Relaxed structures from a DFT study of these cases:
- Mg on Ga's site with added H near the interface of amorphous Al2O3 on amorphous InGa3Zn2O8
- Mg on Ga's site near the interface of amorphous Al2O3 on amorphous InGa3Zn2O8

They can include metastable forms and reference structures, such as a clean host or a free molecule. Learned potentials proposed many of the starting structures, and made any amorphous part.

A periodic cell (Al52Ga29HIn10MgO158Zn20), relaxed in r2SCAN:
271
Lattice="11 0 0 0 11 0 0 0 25.3497" pbc="T T T"
Ga 8.357 3.9 0.231
O 7.869 9.372 0.22
O 0.275 9.901 0.278
In 2.504 3.902 0.436
Zn 7.573 0.324 0.709
Zn 3.596 0.674 0.674
O 5.615 7.194 0.744
Ga 9.583 9.079 0.93
Ga 5.536 5.23 0.953
Ga 3.422 7.34 0.998
O 3.68 5.47 1.148
O 5.786 3.181 1.205
O 8.944 5.458 1.154
In 10.976 6.182 1.243
O 1.503 7.722 1.188
O 8.969 2.814 1.612
O 2.986 2.286 1.668
Zn 10.915 2.859 1.698
O 3.289 10.095 1.711
O 0.355 0.979 1.76
Zn 1.438 9.704 1.895
O 8.983 10.545 2.134
O 6.273 0.33 2.165
O 0.789 4.454 2.31
O 9.867 7.784 2.329
Ga 6.037 2.072 2.608
O 6.013 5.494 2.786
Zn 8.301 6.388 2.772
O 3.922 7.82 2.766
O 7.262 7.987 3.106
Ga 10.288 0.363 3.16
Zn 8.68 3.652 3.285
Ga 5.618 7.277 3.291
Ga 2.825 1.999 3.448
Ga 3.847 9.846 3.434
In 7.29 10.004 3.471
O 0.379 9.818 3.594
O 7.279 2.409 3.938
O 4.652 2.513 3.856
Zn 4.794 4.55 3.897
O 0.972 6.71 3.86
Ga 10.724 8.054 3.958
O 2.857 0.328 4.11
Ga 1.279 4.804 4.06
O 10.01 1.85 4.27
O 8.729 5.221 4.305
Zn 2.822 7.12 4.335
O 5.417 9.772 4.383
O 1.749 2.931 4.564
O 3.118 5.185 4.647
O 8.679 10.662 4.926
O 2.954 8.909 5.032
O 5.132 7.215 5.119
Zn 1.603 10.336 5.12
Ga 8.324 1.504 5.217
Ga 5.507 2.422 5.553
O 5.93 4.23 5.596
O 10.066 7.977 5.641
Zn 10.725 2.899 5.839
O 0.541 4.692 5.808
Ga 4.633 8.855 5.958
O 6.679 1.133 6.138
In 7.842 4.985 6.222
Zn 4.848 5.84 6.37
O 8.781 2.85 6.499
In 2.459 3.847 6.507
Zn 10.794 6.314 6.603
O 4.053 2.408 6.71
In 9.141 9.549 6.695
O 0.563 10.277 6.686
O 4.563 10.454 6.983
O 7.106 9.138 7.192
O 0.961 2.44 7.415
Ga 6.34 10.79 7.417
O 9.251 5.706 7.507
O 1.392 7.022 7.486
O 6.385 6.001 7.57
Zn 1.524 0.576 7.736
O 3.683 5.064 7.698
O 4.244 8.053 7.743
Ga 0.895 8.717 7.749
O 8.824 0.221 8.098
Ga 4.444 1.915 8.431
In 8.034 2.211 8.47
O 10.156 8.807 8.452
O 6.126 1.169 8.708
Zn 2.978 6.69 8.69
Ga 3.884 9.78 8.654
In 6.2 7.784 8.754
O 3.146 0.732 8.876
Ga 5.466 4.825 8.904
O 2.055 9.513 8.882
O 7.142 3.998 9.065
Ga 0.363 2.723 9.18
Zn 8.822 5.105 9.257
O 9.649 3.21 9.539
O 4.493 3.285 9.648
O 5.518 9.703 9.602
O 0.235 0.864 9.684
O 1.599 3.934 9.792
O 4.917 6.312 9.841
Ga 9.574 10.948 9.805
Ga 9.557 7.902 9.91
O 7.818 7.354 9.995
Zn 1.89 0.013 10.33
O 10.089 6.23 10.455
Zn 6.283 0.252 10.566
O 8.199 1.017 10.58
O 2.214 6.919 10.685
Ga 3.057 3.28 10.798
O 9.826 9.483 10.983
In 0.834 5.378 11.22
O 3.005 9.815 11.3
O 2.4 1.69 11.48
Mg 4.165 6.376 11.615
In 9.149 2.613 11.675
Zn 8.04 6.338 11.699
O 3.337 4.582 12.042
Ga 2.222 8.331 11.961
O 5.295 1.047 12.052
O 10.991 3.535 12.074
O 8.191 4.48 12.153
Zn 3.644 0.188 12.502
O 6.113 6.823 12.465
O 10.257 1.049 12.818
Ga 1.039 1.541 12.774
Ga 9.883 9.156 12.845
O 3.486 7.553 13.049
O 8.523 7.87 12.965
O 0.624 8.352 13.012
H 6.134 6.103 13.114
O 0.654 5.662 13.32
Ga 6.149 1.916 13.388
O 1.944 0.048 13.495
O 7.998 2.146 13.622
Ga 6.815 8.283 13.613
O 5.951 3.733 13.655
Zn 4.034 4.156 13.732
Al 0.147 4.071 13.843
Al 7.826 4.088 13.841
O 6.578 10.064 13.775
O 1.348 2.777 14.047
Al 0.719 7.086 14.295
O 9.706 10.034 14.454
Ga 9.44 0.952 14.59
O 9.527 4.045 14.6
O 7.467 5.625 14.783
Al 3.729 7.544 14.815
O 4.204 5.73 15.016
O 5.511 1.397 15.106
O 5.791 7.63 15.094
O 3.396 9.342 15.135
Al 2.027 10.494 15.139
O 2.092 6.845 15.322
O 10.341 7.296 15.344
Al 6.472 10.88 15.311
O 3.299 3.456 15.516
Al 5.854 5.807 15.681
Al 8.779 6.504 15.724
Al 1.503 2.525 15.82
O 8.067 0.399 15.909
O 10.552 1.918 15.889
O 0.834 4.308 15.881
Al 2.538 5.158 15.864
Al 9.975 9.01 15.962
O 0.706 9.676 16.042
O 2.328 0.968 16.052
O 8.274 8.231 16.072
Al 4.803 2.724 16.166
Al 9.857 3.588 16.383
O 5.843 4.144 16.503
O 5.772 9.831 16.519
Al 6.614 8.239 16.751
Al 4.107 9.386 16.765
O 9.027 5.202 16.928
O 8.15 2.889 16.958
O 4.131 7.668 17.04
O 6.73 6.395 17.195
Al 7.371 4.431 17.381
Al 8.039 1.229 17.479
O 2.657 5.317 17.612
O 4.386 1.967 17.664
O 2.958 10.222 17.682
O 1.625 2.591 17.772
Al 1.208 9.647 17.772
Al 2.761 1.05 17.921
O 10.26 9.138 18.096
O 10.399 3.494 18.198
Al 2.941 6.993 18.151
O 1.482 7.98 18.234
O 6.614 0.638 18.335
Al 1.278 4.358 18.347
O 9.442 0.838 18.484
Al 0.004 1.828 18.534
O 6.937 8.568 18.472
O 0.975 0.238 18.581
O 0.206 5.754 18.581
Al 7.335 6.862 18.944
Al 9.551 5.082 18.959
Al 10.839 7.458 18.954
O 7.6 4.8 19.096
O 9.081 6.89 19.087
Al 5.217 1.583 19.216
Al 9.54 10.269 19.345
Al 6.463 10.09 19.395
O 3.477 0.97 19.679
O 4.81 9.375 19.653
O 3.539 6.817 19.783
O 6.049 2.933 20.132
O 1.966 4.265 20.074
O 6.043 6.461 20.094
O 0.555 1.921 20.248
O 8.049 10.106 20.234
Al 1.074 0.173 20.476
Al 6.229 4.72 20.533
O 5.795 0.485 20.627
Al 4.989 7.852 20.64
O 2.191 9.762 20.592
O 9.875 4.72 20.678
O 0.276 7.514 20.676
Al 3.867 10.498 20.677
Al 3.023 5.512 20.829
O 10.53 10.338 20.77
Al 1.389 3.048 21.252
O 4.452 4.619 21.395
Al 6.654 1.837 21.486
Al 0.127 5.847 21.542
Al 1.816 8.168 21.535
O 6.337 8.602 21.613
O 1.883 6.264 21.938
O 3.677 8.21 21.89
Al 7.697 9.585 21.897
O 8.335 2.358 21.972
O 7.27 4.895 22.035
Al 8.958 4.229 22.149
O 1.094 0.423 22.272
O 2.768 2.464 22.258
O 0.49 3.991 22.402
O 4 10.942 22.486
Al 10.713 10.192 22.592
Al 4.209 3.411 22.673
O 9.185 9.067 22.72
O 5.704 2.479 22.847
O 9.856 6.047 22.768
O 7.189 0.112 22.854
Al 2.567 0.836 23.048
O 0.904 8.845 23.037
O 5.075 6.395 23.446
Al 8.527 1.372 23.463
Al 6.65 5.775 23.452
Al 4.286 7.917 23.49
Al 5.46 10.809 23.529
Al 9.317 7.484 23.554
O 10.026 0.486 23.876
O 9.316 3.775 23.945
O 7.649 7.12 24.048
Al 0.083 3.972 24.079
O 5.455 9.149 24.153
O 4.098 3.499 24.433
O 2.954 8.024 24.638
O 2.149 0.56 24.7
Al 5.755 2.604 24.771
O 6.689 4.583 24.83
Al 1.125 8.396 24.782
O 5.166 0.875 24.897
O 7.582 1.922 24.869
O 0.967 5.176 24.995
O 10.338 7.706 24.99
O 0.551 2.602 25.092
Al 6.649 8.202 25.078
Al 0.442 0.756 25.237

A periodic cell (Al52Ga29HIn10MgO158Zn20), relaxed in r2SCAN:
271
Lattice="11 0 0 0 11 0 0 0 25.3497" pbc="T T T"
Ga 8.361 3.9 0.23
O 7.876 9.37 0.221
O 0.28 9.901 0.284
In 2.502 3.897 0.442
Zn 7.588 0.323 0.708
Zn 3.598 0.669 0.671
O 5.617 7.193 0.739
Ga 5.536 5.222 0.945
Ga 9.588 9.073 0.935
Ga 3.428 7.338 0.986
O 3.683 5.468 1.14
O 8.957 5.456 1.146
O 5.79 3.17 1.203
In 10.987 6.181 1.244
O 1.511 7.722 1.182
O 8.968 2.806 1.607
O 2.991 2.278 1.667
Zn 10.911 2.856 1.7
O 3.291 10.094 1.712
O 0.362 0.978 1.766
Zn 1.443 9.695 1.903
O 8.995 10.54 2.139
O 6.28 0.311 2.154
O 0.802 4.444 2.301
O 9.877 7.779 2.335
Ga 6.04 2.051 2.6
O 6.022 5.481 2.772
Zn 8.313 6.373 2.771
O 3.932 7.817 2.752
O 7.273 7.978 3.088
Ga 10.303 0.354 3.168
Zn 8.676 3.625 3.291
Ga 5.629 7.266 3.265
Ga 2.826 1.979 3.445
Ga 3.857 9.839 3.432
In 7.303 9.993 3.467
O 0.389 9.809 3.609
O 4.656 2.489 3.849
O 0.983 6.701 3.843
O 7.284 2.371 3.935
Zn 4.808 4.526 3.884
Ga 10.733 8.04 3.969
O 2.857 0.312 4.117
Ga 1.289 4.796 4.052
O 10.015 1.838 4.277
O 8.729 5.2 4.298
Zn 2.836 7.105 4.31
O 5.43 9.767 4.378
O 1.755 2.92 4.557
O 3.132 5.173 4.628
O 8.691 10.633 4.937
O 2.973 8.886 5.022
O 5.156 7.2 5.095
Zn 1.621 10.3 5.14
Ga 8.331 1.475 5.223
Ga 5.511 2.391 5.546
O 5.934 4.199 5.585
O 10.092 7.961 5.66
Zn 10.703 2.921 5.848
O 0.557 4.691 5.801
Ga 4.655 8.832 5.943
O 6.684 1.106 6.138
In 7.844 4.961 6.219
Zn 4.856 5.823 6.338
O 8.779 2.826 6.497
In 2.467 3.818 6.487
Zn 10.811 6.296 6.644
O 4.052 2.368 6.701
In 9.153 9.52 6.712
O 0.624 10.237 6.737
O 4.576 10.426 6.978
O 7.121 9.112 7.21
O 0.95 2.453 7.423
Ga 6.353 10.764 7.419
O 9.263 5.649 7.497
O 6.385 5.984 7.544
O 1.403 7.004 7.536
Zn 1.502 0.604 7.734
O 3.7 5.026 7.665
O 4.262 8.024 7.719
Ga 0.908 8.698 7.834
O 8.839 0.21 8.089
Ga 4.44 1.87 8.421
In 8.04 2.194 8.476
O 10.154 8.814 8.499
Ga 3.893 9.735 8.636
O 6.125 1.137 8.711
Zn 3.018 6.655 8.676
O 3.137 0.678 8.849
In 6.211 7.747 8.762
Ga 5.46 4.782 8.853
O 7.136 3.977 9.037
O 2.094 9.4 9.011
Ga 0.359 2.719 9.197
Zn 8.798 5.144 9.285
O 9.645 3.197 9.549
O 4.489 3.246 9.63
O 5.518 9.667 9.605
O 0.257 0.838 9.678
O 1.617 3.912 9.804
O 4.889 6.259 9.794
Ga 9.586 10.918 9.799
O 7.853 7.192 9.939
Ga 9.561 7.857 9.955
Zn 1.939 0.002 10.336
O 10.222 6.211 10.328
Zn 6.283 0.226 10.572
O 8.204 0.993 10.572
Ga 3.081 3.278 10.807
O 2.277 6.892 10.774
O 9.794 9.456 11.002
In 0.847 5.349 11.22
O 3.04 9.81 11.388
O 2.407 1.686 11.483
Mg 4.28 6.351 11.624
In 9.131 2.616 11.666
Zn 7.666 6.338 11.754
Ga 2.107 8.359 11.878
O 3.372 4.586 12.047
O 5.299 1.052 12.053
O 10.989 3.518 12.079
O 8.169 4.501 12.119
O 5.978 7.117 12.344
Zn 3.63 0.259 12.546
O 10.246 1.043 12.806
Ga 1.017 1.554 12.764
H 4.213 8.365 12.865
Ga 9.824 9.135 12.866
O 8.514 7.838 13.001
O 0.61 8.348 13.007
O 3.535 7.716 13.114
O 0.672 5.657 13.315
Ga 6.164 1.9 13.4
O 1.93 0.068 13.513
Ga 6.754 8.272 13.543
O 8.009 2.147 13.611
O 5.963 3.714 13.67
Zn 4.076 4.167 13.736
Al 0.146 4.07 13.847
Al 7.816 4.122 13.812
O 6.557 10.067 13.792
O 1.349 2.776 14.044
Al 0.697 7.08 14.288
O 9.713 10.041 14.465
Ga 9.434 0.96 14.582
O 9.521 4.053 14.586
O 7.491 5.642 14.774
O 4.195 5.743 15.025
Al 3.758 7.559 15.027
O 5.505 1.392 15.115
O 5.776 7.648 15.128
O 3.414 9.384 15.171
Al 2.025 10.512 15.154
O 2.094 6.849 15.28
Al 6.471 10.879 15.322
O 10.352 7.308 15.355
O 3.298 3.46 15.51
Al 5.881 5.811 15.613
Al 8.786 6.519 15.707
Al 1.492 2.53 15.816
Al 2.531 5.149 15.846
O 8.065 0.411 15.912
O 10.547 1.931 15.883
O 0.828 4.318 15.858
Al 9.979 9.022 15.974
O 2.324 0.982 16.067
O 8.296 8.238 16.099
O 0.71 9.687 16.055
Al 4.804 2.733 16.162
Al 9.839 3.599 16.374
O 5.845 4.154 16.474
O 5.782 9.839 16.549
Al 6.638 8.244 16.744
Al 4.115 9.441 16.817
O 9.028 5.22 16.923
O 8.143 2.908 16.959
O 4.046 7.696 17.003
O 6.715 6.397 17.185
Al 7.361 4.458 17.365
Al 8.031 1.248 17.478
O 2.632 5.331 17.595
O 4.382 1.986 17.668
O 2.944 10.25 17.716
O 1.615 2.61 17.773
Al 1.196 9.668 17.788
Al 2.752 1.081 17.932
O 10.252 9.158 18.105
O 10.395 3.513 18.192
Al 2.9 6.997 18.154
O 1.461 7.998 18.244
O 6.61 0.652 18.338
Al 1.265 4.37 18.35
O 9.432 0.862 18.489
Al 10.993 1.848 18.541
O 6.92 8.563 18.477
O 0.958 0.258 18.59
O 0.201 5.771 18.591
Al 7.323 6.859 18.938
Al 9.543 5.093 18.954
Al 10.819 7.475 18.964
O 7.59 4.812 19.088
O 9.07 6.9 19.09
Al 5.215 1.596 19.217
Al 9.537 10.293 19.347
Al 6.458 10.094 19.394
O 4.793 9.386 19.63
O 3.469 0.995 19.686
O 3.536 6.82 19.767
O 6.051 2.937 20.137
O 1.967 4.275 20.071
O 6.035 6.465 20.098
O 8.044 10.119 20.228
O 0.546 1.94 20.254
Al 1.066 0.19 20.482
Al 6.226 4.724 20.533
O 5.782 0.486 20.624
Al 4.983 7.863 20.626
O 2.184 9.777 20.593
O 9.87 4.727 20.674
O 0.263 7.53 20.683
Al 3.863 10.514 20.671
Al 3.024 5.522 20.827
O 10.522 10.356 20.776
Al 1.392 3.06 21.253
O 4.448 4.623 21.394
Al 6.653 1.834 21.488
Al 0.122 5.855 21.541
Al 1.808 8.181 21.536
O 6.325 8.627 21.591
O 1.879 6.276 21.929
O 3.674 8.213 21.879
Al 7.696 9.594 21.89
O 8.336 2.361 21.968
O 7.269 4.897 22.034
Al 8.957 4.231 22.146
O 1.089 0.436 22.277
O 2.767 2.472 22.262
O 0.49 4.003 22.401
O 3.996 10.944 22.484
Al 10.708 10.201 22.596
Al 4.21 3.417 22.675
O 9.181 9.071 22.717
O 7.186 0.122 22.844
O 5.703 2.482 22.846
O 9.852 6.05 22.77
Al 2.565 0.842 23.05
O 0.902 8.855 23.039
O 5.075 6.398 23.439
Al 8.53 1.381 23.462
Al 6.65 5.776 23.451
Al 4.288 7.92 23.48
Al 5.458 10.809 23.523
Al 9.316 7.489 23.554
O 10.024 0.487 23.881
O 9.318 3.768 23.941
O 7.647 7.124 24.044
Al 0.084 3.973 24.079
O 5.461 9.149 24.144
O 4.1 3.501 24.436
O 2.957 8.028 24.629
O 2.15 0.559 24.701
Al 5.754 2.598 24.77
O 6.692 4.584 24.829
Al 1.127 8.401 24.781
O 5.163 0.873 24.892
O 7.581 1.921 24.867
O 0.971 5.175 24.993
O 10.34 7.709 24.989
O 0.551 2.6 25.092
Al 6.651 8.205 25.077
Al 0.445 0.755 25.243

A periodic cell (Al52Ga29HIn10MgO158Zn20), relaxed in r2SCAN:
271
Lattice="11 0 0 0 11 0 0 0 25.3497" pbc="T T T"
Ga 8.365 3.9 0.229
O 7.873 9.371 0.221
O 0.281 9.906 0.285
In 2.513 3.901 0.428
Zn 7.573 0.325 0.711
Zn 3.607 0.674 0.679
O 5.627 7.19 0.744
Ga 9.587 9.084 0.929
Ga 5.542 5.228 0.951
Ga 3.428 7.338 0.995
O 3.685 5.469 1.146
O 8.947 5.463 1.143
O 5.791 3.181 1.209
In 10.979 6.189 1.243
O 1.51 7.725 1.188
O 8.978 2.815 1.608
O 2.991 2.29 1.668
Zn 10.921 2.867 1.697
O 3.284 10.103 1.72
O 0.36 0.986 1.767
Zn 1.436 9.7 1.906
O 8.98 10.55 2.134
O 6.264 0.33 2.161
O 0.784 4.463 2.313
O 9.863 7.788 2.327
Ga 6.024 2.07 2.614
O 6.005 5.492 2.789
Zn 8.298 6.388 2.759
O 3.923 7.821 2.76
O 7.258 7.984 3.116
Ga 10.283 0.372 3.159
Zn 8.677 3.641 3.284
Ga 5.614 7.274 3.293
Ga 2.805 1.999 3.444
Ga 3.839 9.857 3.442
In 7.28 10.003 3.463
O 0.365 9.821 3.597
O 7.268 2.409 3.936
O 4.635 2.506 3.862
Zn 4.772 4.542 3.882
O 0.961 6.721 3.864
Ga 10.706 8.058 3.965
O 2.837 0.334 4.119
Ga 1.264 4.817 4.062
O 9.991 1.852 4.273
O 8.715 5.218 4.291
Zn 2.814 7.129 4.32
O 5.409 9.784 4.386
O 1.737 2.94 4.56
O 3.107 5.193 4.652
O 8.653 10.665 4.927
O 2.946 8.914 5.025
O 5.121 7.223 5.12
Zn 1.588 10.332 5.127
Ga 8.297 1.502 5.222
Ga 5.473 2.418 5.567
O 5.892 4.228 5.589
O 10.04 7.98 5.647
Zn 10.686 2.917 5.835
O 0.522 4.699 5.809
Ga 4.626 8.866 5.957
O 6.651 1.139 6.149
In 7.796 4.99 6.19
Zn 4.798 5.839 6.353
O 8.752 2.852 6.494
In 2.433 3.839 6.497
Zn 10.751 6.307 6.621
O 4.033 2.421 6.742
In 9.089 9.548 6.688
O 0.532 10.276 6.683
O 4.526 10.468 6.979
O 7.051 9.143 7.178
O 0.93 2.443 7.407
Ga 6.303 10.802 7.438
O 9.194 5.686 7.481
O 1.339 7.022 7.517
O 6.329 6.005 7.559
Zn 1.487 0.573 7.736
O 3.649 5.054 7.702
O 4.192 8.06 7.739
Ga 0.836 8.719 7.761
O 8.763 0.233 8.093
Ga 4.409 1.935 8.469
In 8.001 2.235 8.467
O 10.093 8.844 8.457
Ga 3.84 9.789 8.639
O 6.09 1.195 8.722
Zn 2.937 6.684 8.71
In 6.135 7.787 8.743
O 3.106 0.749 8.887
Ga 5.396 4.835 8.882
O 2.009 9.529 8.877
O 7.059 3.996 9.057
Ga 0.305 2.724 9.152
Zn 8.666 5.187 9.251
O 9.609 3.243 9.525
O 5.49 9.727 9.57
O 0.204 0.869 9.674
O 4.43 3.299 9.718
O 1.55 3.931 9.801
O 4.839 6.304 9.834
Ga 9.536 10.957 9.792
O 7.751 7.275 9.931
Ga 9.448 7.937 9.909
Zn 1.863 0.011 10.333
O 10.03 6.268 10.317
Zn 6.274 0.255 10.559
O 8.181 1.04 10.58
O 2.167 6.87 10.675
Ga 2.962 3.248 10.793
O 9.742 9.492 10.979
In 0.654 5.421 11.106
O 2.984 9.787 11.28
O 2.391 1.667 11.509
In 9.161 2.636 11.658
Mg 4.337 6.532 11.682
Zn 7.711 6.349 11.752
Ga 2.18 8.298 11.915
O 5.3 1.008 12.07
O 10.956 3.63 12.062
O 8.194 4.506 12.11
O 3.332 4.584 12.16
O 6.038 7.074 12.379
Zn 3.686 0.094 12.518
H 2.518 4.954 12.589
O 10.288 1.069 12.792
Ga 1.077 1.434 12.833
Ga 9.839 9.099 12.834
O 0.583 8.286 12.938
O 8.505 7.846 12.991
O 3.371 7.528 13.089
O 0.97 5.588 13.273
Ga 6.219 1.824 13.404
Ga 6.73 8.301 13.527
O 1.988 10.967 13.525
O 8.06 2.136 13.628
O 6.025 3.654 13.578
Al 0.206 4.071 13.829
Zn 4.237 4.133 13.846
Al 7.848 4.116 13.799
O 6.599 10.101 13.807
O 1.391 2.754 14.01
Al 0.822 7.053 14.236
O 9.752 10.039 14.419
Ga 9.452 0.953 14.573
O 9.573 4.109 14.563
O 7.494 5.605 14.785
Al 3.754 7.55 14.846
O 4.224 5.734 15.018
O 5.551 1.396 15.138
O 5.816 7.653 15.123
O 10.395 7.262 15.228
O 3.458 9.343 15.165
Al 2.076 10.466 15.193
O 2.115 6.855 15.374
Al 6.501 10.874 15.357
O 3.333 3.447 15.524
Al 5.897 5.846 15.646
Al 8.841 6.478 15.649
O 10.574 1.941 15.846
Al 1.523 2.525 15.804
O 0.868 4.308 15.82
O 8.108 0.392 15.922
Al 2.563 5.158 15.875
Al 10.025 8.975 15.876
O 2.341 0.971 16.053
O 8.365 8.197 16.092
O 0.726 9.649 16.058
Al 4.835 2.716 16.197
Al 9.878 3.603 16.36
O 5.865 4.152 16.469
O 5.814 9.822 16.564
Al 6.693 8.234 16.742
Al 4.151 9.362 16.813
O 8.177 2.904 16.934
O 9.071 5.218 16.91
O 4.137 7.645 17.055
O 6.755 6.39 17.195
Al 7.398 4.46 17.346
Al 8.071 1.247 17.48
O 2.67 5.295 17.623
O 4.397 1.962 17.683
O 2.963 10.215 17.669
O 1.64 2.598 17.766
Al 1.207 9.63 17.804
Al 2.768 1.044 17.928
O 10.422 3.498 18.184
Al 2.953 6.973 18.162
O 10.315 9.135 18.171
O 6.643 0.654 18.338
O 1.506 7.965 18.259
Al 1.302 4.351 18.379
O 9.469 0.847 18.488
Al 0.025 1.835 18.541
O 6.981 8.562 18.473
O 1.002 0.247 18.585
O 0.233 5.748 18.608
Al 7.362 6.854 18.939
Al 9.571 5.076 18.961
Al 10.855 7.458 18.981
O 7.622 4.787 19.078
O 9.104 6.876 19.107
Al 5.234 1.577 19.227
Al 6.489 10.086 19.384
Al 9.563 10.278 19.36
O 4.829 9.369 19.635
O 3.488 0.959 19.686
O 3.566 6.804 19.791
O 6.065 2.925 20.142
O 1.995 4.258 20.093
O 6.069 6.455 20.092
O 8.066 10.117 20.239
O 0.576 1.93 20.252
Al 1.096 0.18 20.483
Al 6.252 4.713 20.525
O 5.807 0.474 20.627
Al 5.01 7.845 20.632
O 2.203 9.759 20.593
O 9.894 4.705 20.684
O 0.287 7.511 20.702
Al 3.885 10.485 20.679
Al 3.048 5.511 20.846
O 10.545 10.361 20.788
Al 1.412 3.043 21.267
O 4.478 4.616 21.402
Al 6.67 1.823 21.492
Al 1.829 8.168 21.543
Al 0.147 5.838 21.554
O 6.351 8.603 21.607
O 1.905 6.264 21.95
O 3.696 8.217 21.884
Al 7.711 9.587 21.897
O 8.35 2.354 21.972
O 7.286 4.891 22.034
Al 8.969 4.219 22.148
O 1.115 0.432 22.279
O 2.792 2.461 22.267
O 0.516 3.994 22.412
O 4.016 10.936 22.489
Al 10.729 10.201 22.6
Al 4.232 3.408 22.675
O 9.199 9.069 22.723
O 9.872 6.038 22.779
O 7.202 0.115 22.855
O 5.721 2.47 22.852
O 0.92 8.854 23.045
Al 2.588 0.834 23.056
Al 6.661 5.773 23.448
O 5.087 6.398 23.447
Al 8.543 1.378 23.469
Al 4.298 7.92 23.487
Al 5.474 10.808 23.532
Al 9.33 7.483 23.552
O 10.042 0.491 23.883
O 9.327 3.76 23.944
O 7.661 7.118 24.045
Al 0.091 3.977 24.083
O 5.468 9.148 24.153
O 4.114 3.501 24.434
O 2.965 8.026 24.638
O 2.161 0.56 24.707
Al 5.766 2.602 24.774
O 6.697 4.58 24.828
Al 1.135 8.402 24.786
O 5.175 0.873 24.901
O 7.59 1.921 24.872
O 0.974 5.18 25
O 10.347 7.712 24.99
O 0.567 2.607 25.096
Al 6.659 8.197 25.075
Al 0.454 0.76 25.243
